Relaxed point defects in PbGa2S4 (Fddd)

Each is one defect in a periodic cell, named by the atoms that it adds and removes. Nearby atoms may have rearranged, and its site needn't be the most stable one. Unless it was free, the lattice is the bulk crystal's, which may come from another functional.

Zn in place of one Ga atom (Ga15Pb8S32Zn, charge -1), relaxed in r2SCAN+rVV10:
56
Lattice="-6.0859 10.2052 0 -6.0859 -10.2052 0 -6.0859 0 10.3563" pbc="T T T"
Pb -6.043 0.101 0.032
Pb -9.104 5.1 0.017
Pb -3.119 5.09 0.126
S -4.515 2.505 0.821
S -7.626 -2.545 0.859
S -10.673 2.553 0.864
S -7.588 7.643 0.874
S -7.426 -9.268 2.604
Ga -6.075 -7.419 2.596
S -7.556 -5.731 2.604
S -10.69 -4.477 2.607
S -4.404 -4.142 2.57
Ga -6.589 -3.639 2.585
Ga -3.022 -2.302 2.581
Ga -8.649 -1.449 2.59
S -10.832 -0.921 2.602
S -4.506 -0.622 2.57
S -7.664 0.629 2.569
Ga -3.531 1.477 2.586
Ga -9.146 2.325 2.579
Zn -5.64 3.619 2.583
S -7.837 4.168 2.566
Ga -6.067 7.401 2.593
S -7.611 -2.553 4.317
S -10.651 2.537 4.31
S -4.543 2.505 4.343
S -7.61 7.653 4.3
Pb -9.191 -5.163 5.106
Pb -6.044 0.058 5.09
Pb -9.088 5.079 5.11
Pb -12.176 -0.008 5.224
S -10.664 -2.55 6.046
S -10.636 7.667 6.043
S -7.622 2.548 6.052
S -13.667 2.551 6.052
S -10.686 -5.731 7.742
S -7.435 -0.935 7.746
Ga -12.161 7.414 7.744
S -10.827 -9.265 7.756
Ga -12.177 -7.4 7.752
S -7.565 -4.468 7.754
S -13.865 -4.174 7.783
Ga -11.685 -3.659 7.776
Ga -15.222 -2.323 7.764
Ga -9.616 -1.448 7.768
S -13.74 -0.634 7.777
S -10.604 0.633 7.771
Ga -14.726 1.439 7.76
Ga -9.116 2.315 7.788
Ga -12.653 3.672 7.771
S -10.47 4.17 7.789
S -10.641 -2.545 9.493
S -13.706 2.551 9.488
S -7.58 2.559 9.477
S -10.665 7.652 9.472
Pb -6.1 0.01 10.35

Zn in place of one Ga atom (Ga15Pb8S32Zn, charge +1), loosely relaxed in r2SCAN+rVV10:
56
Lattice="-6.0859 10.2052 0 -6.0859 -10.2052 0 -6.0859 0 10.3563" pbc="T T T"
Pb -3.211 4.977 0.051
S -4.487 2.405 0.816
S -7.515 -2.569 0.85
S -10.732 2.587 0.876
S -7.643 7.851 0.868
S -7.372 -9.28 2.615
Ga -6.169 -7.341 2.606
S -7.642 -5.678 2.6
S -4.3 -4.214 2.58
Ga -6.49 -3.69 2.59
Ga -3.091 -2.274 2.594
Ga -8.403 -1.463 2.589
S -10.594 -0.829 2.612
S -4.58 -0.626 2.569
S -7.625 0.8 2.562
Ga -3.465 1.398 2.582
Ga -9.716 1.552 2.586
Zn -6.012 2.699 2.563
S -7.07 4.694 2.572
S -5.209 5.647 2.612
Ga -6.169 7.698 2.603
S -7.498 -2.564 4.326
S -4.521 2.401 4.342
S -10.707 2.571 4.319
S -7.662 7.85 4.325
Pb -9.296 -5.363 5.146
Pb -5.928 -0.106 5.219
Pb -8.914 5.155 5.178
Pb -12.216 0.071 5.342
S -10.677 -2.531 6.009
S -7.593 2.559 6.015
S -13.707 2.589 6.083
S -10.602 7.647 6.088
Ga -12.177 -7.369 7.722
S -7.565 -4.446 7.744
Ga -11.665 -3.641 7.747
Ga -9.583 -1.453 7.702
S -7.405 -0.927 7.738
Ga -9.103 2.327 7.724
S -10.454 4.188 7.74
S -10.826 -9.236 7.781
S -10.663 -5.717 7.771
S -13.852 -4.159 7.815
Ga -15.214 -2.304 7.83
S -13.743 -0.602 7.799
S -10.574 0.633 7.753
Ga -14.73 1.477 7.828
Ga -12.647 3.697 7.797
Ga -12.136 7.414 7.798
S -7.603 2.601 9.448
S -10.578 -2.55 9.458
S -13.659 2.573 9.523
S -10.657 7.667 9.524
Pb -12.05 -0.007 10.255
Pb -6.166 0.141 10.259
Pb -15.039 5.254 10.302

Zn in place of one Ga atom (Ga15Pb8S32Zn, charge +2, atomic moments summing to 0.7 μB), loosely relaxed in r2SCAN+rVV10:
56
Lattice="-6.0859 10.2052 0 -6.0859 -10.2052 0 -6.0859 0 10.3563" pbc="T T T"
Pb -3.128 4.93 0.007
S -7.512 -2.568 0.848
S -4.485 2.406 0.819
S -10.739 2.593 0.873
S -7.657 7.849 0.86
S -7.365 -9.284 2.612
Ga -6.175 -7.338 2.606
S -7.659 -5.68 2.601
S -4.296 -4.224 2.574
Ga -6.489 -3.695 2.585
Ga -3.103 -2.274 2.591
Ga -8.411 -1.47 2.589
S -10.597 -0.822 2.618
S -4.594 -0.629 2.566
S -7.624 0.804 2.555
Ga -3.458 1.38 2.579
Ga -9.709 1.574 2.583
Zn -6.004 2.668 2.569
S -7.031 4.698 2.576
S -5.234 5.659 2.594
Ga -6.193 7.742 2.596
S -7.493 -2.567 4.324
S -4.517 2.392 4.343
S -10.715 2.571 4.32
S -7.673 7.842 4.324
Pb -9.249 -5.4 5.176
Pb -5.939 -0.117 5.216
Pb -9.015 5.184 5.247
Pb -12.214 0.062 5.336
S -10.669 -2.544 5.987
S -7.591 2.568 6.001
S -13.71 2.584 6.088
S -10.594 7.64 6.106
Ga -12.175 -7.379 7.71
S -7.572 -4.45 7.742
Ga -11.661 -3.65 7.72
Ga -9.577 -1.459 7.684
S -7.402 -0.93 7.734
S -10.578 0.622 7.747
Ga -9.102 2.304 7.702
S -10.454 4.174 7.744
S -10.828 -9.249 7.776
S -10.656 -5.728 7.767
S -13.851 -4.165 7.809
S -13.732 -0.609 7.807
Ga -14.735 1.462 7.836
Ga -12.653 3.693 7.809
Ga -12.138 7.408 7.815
Ga -15.209 -2.299 7.86
S -10.577 -2.565 9.442
S -7.607 2.586 9.435
S -13.669 2.572 9.529
S -10.658 7.646 9.542
Pb -9.01 -4.941 10.256
Pb -12.049 -0.011 10.252
Pb -6.155 0.135 10.256

Zn in place of one Ga atom (Ga15Pb8S32Zn, charge +3), loosely relaxed in r2SCAN+rVV10:
56
Lattice="-6.0859 10.2052 0 -6.0859 -10.2052 0 -6.0859 0 10.3563" pbc="T T T"
S -10.809 2.562 0.838
S -7.593 7.702 0.833
S -7.514 -2.46 0.897
S -4.632 2.844 0.999
S -6.017 4.054 1.908
S -7.504 -9.199 2.548
Ga -3.051 -2.226 2.526
S -4.573 -0.566 2.494
S -7.656 0.856 2.529
Ga -9.786 1.534 2.544
Ga -6.213 -7.314 2.586
S -7.625 -5.61 2.584
S -4.286 -4.157 2.556
Ga -6.463 -3.647 2.602
S -10.655 -0.871 2.628
Ga -6.167 7.513 2.566
S -10.935 -4.586 2.7
Ga -8.455 -1.415 2.682
Ga -3.593 1.511 2.688
Zn -6.523 2.506 3.836
S -10.752 2.55 4.289
S -7.649 7.763 4.278
S -7.485 -2.552 4.359
S -4.394 2.372 4.578
Pb -9.138 -5.233 5.228
Pb -12.254 0.085 5.242
Pb -9.22 5.286 5.248
Pb -5.825 -0.304 5.286
S -10.663 -2.531 5.962
S -7.565 2.746 5.955
S -13.668 2.599 6.104
S -10.611 7.629 6.165
Ga -9.593 -1.414 7.646
Ga -12.149 -7.377 7.719
Ga -11.673 -3.594 7.7
S -7.408 -0.908 7.734
S -10.6 0.664 7.662
Ga -9.176 2.367 7.659
S -10.835 -9.243 7.817
S -10.68 -5.685 7.775
S -7.581 -4.436 7.778
S -13.862 -4.103 7.773
S -13.73 -0.567 7.801
Ga -14.74 1.508 7.826
Ga -12.659 3.702 7.828
S -10.474 4.238 7.757
Ga -15.201 -2.237 7.895
Ga -12.171 7.421 7.905
S -10.595 -2.503 9.415
S -7.664 2.593 9.354
S -13.705 2.601 9.542
S -10.642 7.703 9.576
Pb -9.131 -5.094 10.177
Pb -12.124 -0.146 10.21
Pb -15.11 -4.98 10.295
Pb -6.24 0.124 10.284

Zn in place of one Ga atom (Ga15Pb8S32Zn, atomic moments summing to 0.6 μB), relaxed in r2SCAN+rVV10:
56
Lattice="-6.0859 10.2052 0 -6.0859 -10.2052 0 -6.0859 0 10.3563" pbc="T T T"
Pb -8.957 5.117 0.064
Pb -3.256 5.102 0.131
S -4.493 2.431 0.815
S -7.553 -2.555 0.854
S -10.716 2.578 0.875
S -7.601 7.79 0.87
S -7.38 -9.265 2.611
Ga -6.148 -7.342 2.606
S -7.616 -5.677 2.609
S -10.933 -4.47 2.606
S -4.333 -4.164 2.577
Ga -6.52 -3.658 2.591
Ga -3.043 -2.264 2.589
Ga -8.467 -1.443 2.593
S -10.637 -0.795 2.609
S -4.544 -0.618 2.574
S -7.595 0.765 2.569
Ga -3.477 1.434 2.586
Ga -9.656 1.574 2.585
Zn -5.957 2.898 2.567
S -7.463 4.521 2.561
Ga -6.112 7.547 2.592
S -7.532 -2.549 4.328
S -4.523 2.439 4.343
S -10.692 2.561 4.318
S -7.613 7.793 4.31
Pb -9.302 -5.225 5.107
Pb -8.896 5.056 5.056
Pb -5.934 -0.064 5.21
Pb -12.221 0.045 5.316
S -10.675 -2.535 6.036
S -7.608 2.538 6.039
S -13.7 2.576 6.063
S -10.615 7.658 6.059
Ga -12.182 -7.37 7.742
Ga -9.593 -1.45 7.736
S -7.411 -0.936 7.741
S -10.828 -9.242 7.78
S -10.671 -5.722 7.768
S -7.569 -4.454 7.756
S -13.85 -4.173 7.8
Ga -11.67 -3.65 7.782
Ga -15.204 -2.326 7.778
S -13.74 -0.614 7.784
S -10.579 0.638 7.756
Ga -14.73 1.464 7.79
Ga -9.114 2.345 7.768
Ga -12.651 3.692 7.776
S -10.467 4.193 7.763
Ga -12.14 7.401 7.767
S -10.592 -2.535 9.483
S -13.668 2.551 9.502
S -7.592 2.588 9.469
S -10.647 7.674 9.488
Pb -12.055 0.008 10.27
Pb -6.18 0.101 10.268
